Relaxed structures from a DFT study of these cases:
- N in place of one Ti atom 1.0 Å below the Si-terminated C54-TiSi2(111) surface; axes a < b < c
- N in place of one Ti atom 1.8 Å below the Si-terminated C54-TiSi2(111) surface; axes a < b < c
- N in place of one Ti atom 4.7 Å below the Si-terminated C54-TiSi2(111) surface; axes a < b < c

They can include metastable forms, forms that only their symmetry keeps from distorting, and reference structures, such as a clean host or a free molecule. Many lattices were held, and may come from another functional. Learned potentials proposed many of the starting structures, and made any amorphous part.

A slab (1 N, 36 Si and 17 Ti atoms), relaxed in rev-vdW-DF2 with the first 15 atoms held:
54
Lattice="7.6399 0 0 -3.5942 8.9087 0 0 0 24.4" pbc="T T F"
Si 1.923 2.756 5.5
Si -1.822 5.725 5.5
Si 2.073 8.695 5.5
Si 4.988 2.775 6.434
Si 1.243 5.744 6.434
Si -2.502 8.714 6.434
Ti 3.425 0.784 6.756
Ti -0.319 3.754 6.756
Ti 3.576 6.724 6.756
Ti 6.49 0.804 7.689
Ti 2.746 3.773 7.689
Ti -0.999 6.743 7.689
Si 1.183 1.783 8.011
Si 5.079 4.752 8.011
Si 1.334 7.722 8.011
Si 4.259 1.825 8.93
Si 0.519 4.796 8.922
Si 4.405 7.772 8.931
Si -1.105 2.86 9.2
Si 2.789 5.831 9.207
Si -0.953 8.803 9.215
Si 1.941 2.85 10.149
Si -1.804 5.837 10.136
Si 2.103 8.788 10.135
Ti 0.395 0.859 10.527
Ti 4.275 3.847 10.486
Ti 0.535 6.796 10.511
Ti 3.442 0.892 11.425
Ti -0.316 3.899 11.395
Ti 3.586 6.843 11.419
Si 5.801 1.819 11.699
Si 2.038 4.809 11.725
Si -1.723 7.811 11.723
Si 1.252 1.912 12.709
Si 5.108 4.89 12.693
Si 1.403 7.859 12.701
Si 3.507 2.943 12.946
Si -0.225 5.892 13.031
Si 3.689 8.886 13.055
Si -1.108 3.062 13.627
Si 2.795 5.976 13.748
Si -0.788 8.807 13.812
Ti 5.061 1.038 14.265
Ti 1.252 3.934 14.334
Ti -2.492 6.868 14.44
Ti 4.343 3.872 15.142
Ti 0.646 6.977 15.182
Si 2.679 1.889 15.331
Si 3.026 8.22 15.474
Si -0.937 5.001 15.553
Si -0.873 2.604 15.862
Si 2.7 5.613 16.064
N -3.014 7.994 16.073
Si -1.381 8.547 16.239

A slab (1 N, 36 Si and 17 Ti atoms), relaxed in rev-vdW-DF2 with the first 15 atoms held:
54
Lattice="7.6399 0 0 -3.5942 8.9087 0 0 0 24.4" pbc="T T F"
Si 1.923 2.756 5.5
Si -1.822 5.725 5.5
Si 2.073 8.695 5.5
Si 4.988 2.775 6.434
Si 1.243 5.744 6.434
Si -2.502 8.714 6.434
Ti 3.425 0.784 6.756
Ti -0.319 3.754 6.756
Ti 3.576 6.724 6.756
Ti 6.49 0.804 7.689
Ti 2.746 3.773 7.689
Ti -0.999 6.743 7.689
Si 1.183 1.783 8.011
Si 5.079 4.752 8.011
Si 1.334 7.722 8.011
Si 4.254 1.829 8.928
Si 0.505 4.797 8.932
Si 4.414 7.766 8.928
Si -1.103 2.852 9.223
Si 2.787 5.831 9.203
Si -0.949 8.792 9.219
Si 1.95 2.852 10.133
Si -1.798 5.835 10.143
Si 2.095 8.806 10.14
Ti 0.399 0.859 10.522
Ti 4.284 3.845 10.492
Ti 0.546 6.808 10.516
Ti 3.444 0.895 11.422
Ti -0.311 3.858 11.424
Ti 3.562 6.869 11.4
Si 5.787 1.857 11.735
Si 2.047 4.796 11.707
Si -1.712 7.766 11.769
Si 1.284 1.908 12.73
Si 5.171 4.878 12.666
Si 1.362 7.962 12.788
Si 3.539 2.978 12.941
Si -0.215 5.905 12.962
Si 3.739 8.879 12.985
Si 2.815 5.942 13.678
Si -0.804 8.871 13.774
Si -1.001 2.891 13.863
Ti 1.362 3.945 14.306
Ti -2.489 6.869 14.342
Ti 4.344 4.043 15.142
Ti 0.578 6.865 15.148
Ti 0.486 1.038 15.187
Si 2.681 8.26 15.281
Si -0.923 4.809 15.449
Si 2.752 2.06 15.685
Si 2.855 5.911 16.021
Si -1.154 8.496 16.085
Si 6.057 2.365 16.214
N 4.324 2.393 16.294

A slab (1 N, 36 Si and 17 Ti atoms), relaxed in rev-vdW-DF2 with the first 15 atoms held:
54
Lattice="7.6399 0 0 -3.5942 8.9087 0 0 0 24.4" pbc="T T F"
Si 1.923 2.756 5.5
Si -1.822 5.725 5.5
Si 2.073 8.695 5.5
Si 4.988 2.775 6.434
Si 1.243 5.744 6.434
Si -2.502 8.714 6.434
Ti 3.425 0.784 6.756
Ti -0.319 3.754 6.756
Ti 3.576 6.724 6.756
Ti 6.49 0.804 7.689
Ti 2.746 3.773 7.689
Ti -0.999 6.743 7.689
Si 1.183 1.783 8.011
Si 5.079 4.752 8.011
Si 1.334 7.722 8.011
Si 4.255 1.825 8.928
Si 0.508 4.791 8.939
Si 4.408 7.768 8.929
Si -1.109 2.846 9.224
Si 2.784 5.834 9.213
Si -0.949 8.786 9.217
Si 1.951 2.847 10.129
Si -1.798 5.835 10.143
Si 2.091 8.807 10.145
Ti 0.4 0.855 10.528
Ti 4.284 3.849 10.485
Ti 0.542 6.803 10.522
Ti 3.441 0.889 11.409
Ti -0.318 3.852 11.417
Ti 3.56 6.881 11.427
Si 5.792 1.85 11.74
Si 2.048 4.794 11.717
Si -1.714 7.767 11.768
Si 1.305 1.909 12.703
Si 5.152 4.877 12.692
Si 1.373 7.938 12.799
Si 3.548 2.968 12.916
Si 7.306 0 13.017
Si -0.211 5.89 12.952
Si 2.839 5.901 13.701
Si -0.763 8.871 13.757
Si -1.034 2.903 13.901
Ti 1.35 3.912 14.338
Ti -2.484 6.925 14.387
Ti 4.378 4.012 15.111
Ti 0.622 6.85 15.131
Ti 0.522 1.019 15.189
Si -0.915 4.91 15.351
Si 2.692 8.201 15.392
Si 2.868 2.036 15.479
Si 5.605 2.188 16.094
Si 2.857 5.8 16.058
Si -0.985 8.603 16.096
N 6.537 0.781 16.335

A slab (1 N, 36 Si and 17 Ti atoms), relaxed in rev-vdW-DF2 with the first 15 atoms held:
54
Lattice="7.6399 0 0 -3.5942 8.9087 0 0 0 24.4" pbc="T T F"
Si 1.923 2.756 5.5
Si -1.822 5.725 5.5
Si 2.073 8.695 5.5
Si 4.988 2.775 6.434
Si 1.243 5.744 6.434
Si -2.502 8.714 6.434
Ti 3.425 0.784 6.756
Ti -0.319 3.754 6.756
Ti 3.576 6.724 6.756
Ti 6.49 0.804 7.689
Ti 2.746 3.773 7.689
Ti -0.999 6.743 7.689
Si 1.183 1.783 8.011
Si 5.079 4.752 8.011
Si 1.334 7.722 8.011
Si 4.256 1.831 8.928
Si 0.505 4.793 8.93
Si 4.403 7.759 8.926
Si -1.1 2.865 9.217
Si 2.78 5.829 9.22
Si -0.956 8.793 9.196
Si 1.946 2.892 10.141
Si -1.817 5.83 10.15
Si 2.099 8.797 10.17
Ti 0.431 0.872 10.47
Ti 0.52 6.789 10.501
Ti 4.294 3.825 10.553
Ti 3.421 0.926 11.367
Ti -0.341 3.887 11.447
Ti 3.55 6.884 11.428
Si 5.856 1.779 11.722
Si -1.681 7.774 11.727
Si 2.031 4.821 11.77
Si 1.277 1.986 12.655
Si 5.112 4.904 12.732
Si 1.304 7.872 12.736
Si 3.859 8.892 12.893
Si 3.501 2.954 13.021
Si -0.256 5.911 13.021
N 6.21 1.147 13.534
Si 2.861 0.037 13.734
Si 2.774 6.047 13.778
Si 6.457 2.926 13.851
Ti -2.505 6.963 14.319
Ti 1.247 3.988 14.357
Ti 0.38 1.108 15.05
Ti 4.407 4.015 15.182
Ti 0.642 7.092 15.162
Si 2.794 2.104 15.474
Si -0.928 5.272 15.578
Si 2.943 8.012 15.585
Si 2.749 5.675 16.111
Si -1.136 8.725 16.062
Si -0.955 3.018 16.191

A slab (1 N, 36 Si and 17 Ti atoms), relaxed in rev-vdW-DF2 with the first 15 atoms held:
54
Lattice="7.6399 0 0 -3.5942 8.9087 0 0 0 24.4" pbc="T T F"
Si 1.923 2.756 5.5
Si -1.822 5.725 5.5
Si 2.073 8.695 5.5
Si 4.988 2.775 6.434
Si 1.243 5.744 6.434
Si -2.502 8.714 6.434
Ti 3.425 0.784 6.756
Ti -0.319 3.754 6.756
Ti 3.576 6.724 6.756
Ti 6.49 0.804 7.689
Ti 2.746 3.773 7.689
Ti -0.999 6.743 7.689
Si 1.183 1.783 8.011
Si 5.079 4.752 8.011
Si 1.334 7.722 8.011
Si 4.259 1.846 8.942
Si 0.532 4.778 8.918
Si 4.451 7.8 8.912
Si -1.105 2.876 9.202
Si 2.813 5.841 9.206
Si -0.887 8.823 9.374
Si 1.94 2.849 10.114
Si -1.796 5.831 10.113
Si 2.108 8.755 10.065
Ti 0.298 0.903 10.491
Ti 4.278 3.864 10.537
Ti 0.559 6.765 10.466
Ti -0.309 3.859 11.417
Ti 3.608 6.898 11.411
Si 5.383 1.78 11.65
Si -1.644 7.836 11.615
Si 2.029 4.849 11.691
Si 1.26 1.981 12.682
Si 5.265 4.97 12.721
Si 1.571 7.754 12.75
N 4.527 0.565 12.816
Si -0.157 6.004 12.948
Si 3.488 3.232 12.952
Si 3.884 8.872 12.992
Si 2.81 0.3 13.406
Si -1.041 2.922 13.694
Si 3.031 5.897 13.77
Ti 1.313 4 14.342
Ti -2.278 7.044 14.355
Ti 5.155 1.055 14.739
Ti 0.588 1.071 15.105
Ti 4.523 4.045 15.118
Ti 0.813 6.916 15.145
Si 2.895 2.232 15.498
Si -0.845 5.156 15.49
Si 3.104 8.045 15.468
Si -0.751 8.792 15.781
Si -0.919 2.863 16.069
Si 2.903 5.711 16.139

A slab (1 N, 36 Si and 17 Ti atoms), relaxed in rev-vdW-DF2 with the first 15 atoms held:
54
Lattice="7.6399 0 0 -3.5942 8.9087 0 0 0 24.4" pbc="T T F"
Si 1.923 2.756 5.5
Si -1.822 5.725 5.5
Si 2.073 8.695 5.5
Si 4.988 2.775 6.434
Si 1.243 5.744 6.434
Si -2.502 8.714 6.434
Ti 3.425 0.784 6.756
Ti -0.319 3.754 6.756
Ti 3.576 6.724 6.756
Ti 6.49 0.804 7.689
Ti 2.746 3.773 7.689
Ti -0.999 6.743 7.689
Si 1.183 1.783 8.011
Si 5.079 4.752 8.011
Si 1.334 7.722 8.011
Si 4.265 1.877 8.822
Si 0.534 4.789 8.934
Si 4.476 7.794 8.917
Si -1.098 2.869 9.237
Si 2.801 5.874 9.196
Si -0.857 8.841 9.37
Si 1.884 2.889 10.09
Si 2.122 8.727 10.114
Si -1.759 5.88 10.157
Ti 0.314 0.889 10.494
Ti 4.304 3.857 10.508
Ti 0.588 6.782 10.534
Ti -0.269 3.895 11.436
Ti 3.658 6.827 11.438
N 4.09 2.297 11.644
Si 2.063 4.844 11.74
Si -1.62 7.938 11.657
Si 5.758 1.693 11.842
Si 1.107 1.884 12.705
Si 1.472 7.846 12.747
Si 5.227 4.948 12.783
Si -0.175 5.934 13.012
Si 3.74 8.792 13.048
Si 3.414 2.512 13.263
Si 2.846 0.049 13.686
Si -1.095 2.98 13.734
Si 2.947 5.865 13.771
Ti 1.335 3.877 14.332
Ti -2.356 6.974 14.419
Ti 5.121 0.916 14.567
Ti 4.43 3.967 15.15
Ti 0.552 1.009 15.159
Ti 0.721 6.956 15.168
Si -0.871 5.054 15.486
Si 3.046 8.002 15.556
Si 2.8 2.193 15.837
Si -1.045 2.745 16.095
Si 2.82 5.662 16.133
Si -0.87 8.715 16.062

A slab (1 N, 36 Si and 17 Ti atoms), relaxed in rev-vdW-DF2 with the first 15 atoms held:
54
Lattice="7.6399 0 0 -3.5942 8.9087 0 0 0 24.4" pbc="T T F"
Si 1.923 2.756 5.5
Si -1.822 5.725 5.5
Si 2.073 8.695 5.5
Si 4.988 2.775 6.434
Si 1.243 5.744 6.434
Si -2.502 8.714 6.434
Ti 3.425 0.784 6.756
Ti -0.319 3.754 6.756
Ti 3.576 6.724 6.756
Ti 6.49 0.804 7.689
Ti 2.746 3.773 7.689
Ti -0.999 6.743 7.689
Si 1.183 1.783 8.011
Si 5.079 4.752 8.011
Si 1.334 7.722 8.011
Si 0.547 4.764 8.935
Si 4.434 7.755 8.874
Si 4.235 1.851 8.96
Si -1.143 2.903 9.181
Si 2.815 5.864 9.21
Si -0.905 8.792 9.334
Si 2.067 3.069 10.095
Si -1.756 5.87 10.132
Si 2.004 8.81 10.142
Ti 0.267 0.825 10.421
Ti 4.36 3.92 10.545
Ti 0.585 6.779 10.505
N 1.169 2.232 11.339
Ti -0.244 3.909 11.421
Ti 3.674 6.935 11.406
Si -1.562 7.886 11.638
Si 5.585 1.856 11.78
Si 2.145 4.936 11.81
Si 5.235 5.011 12.734
Si 1.438 7.946 12.673
Si 1.547 2.063 13.012
Si 3.74 3.031 13.034
Si -0.145 5.976 13.002
Si 3.682 8.882 13.045
Si 2.82 0.084 13.653
Si -0.914 2.997 13.723
Si 2.981 6.063 13.78
Ti -2.337 7.007 14.418
Ti 5.139 1.048 14.458
Ti 1.416 4.111 14.507
Ti 0.587 1.079 15.086
Ti 0.74 7.072 15.12
Ti 4.51 4.117 15.195
Si -0.821 5.186 15.541
Si 3.049 8.132 15.546
Si 2.921 2.226 15.563
Si -0.948 2.857 16.081
Si 2.885 5.821 16.139
Si -0.867 8.795 16.054
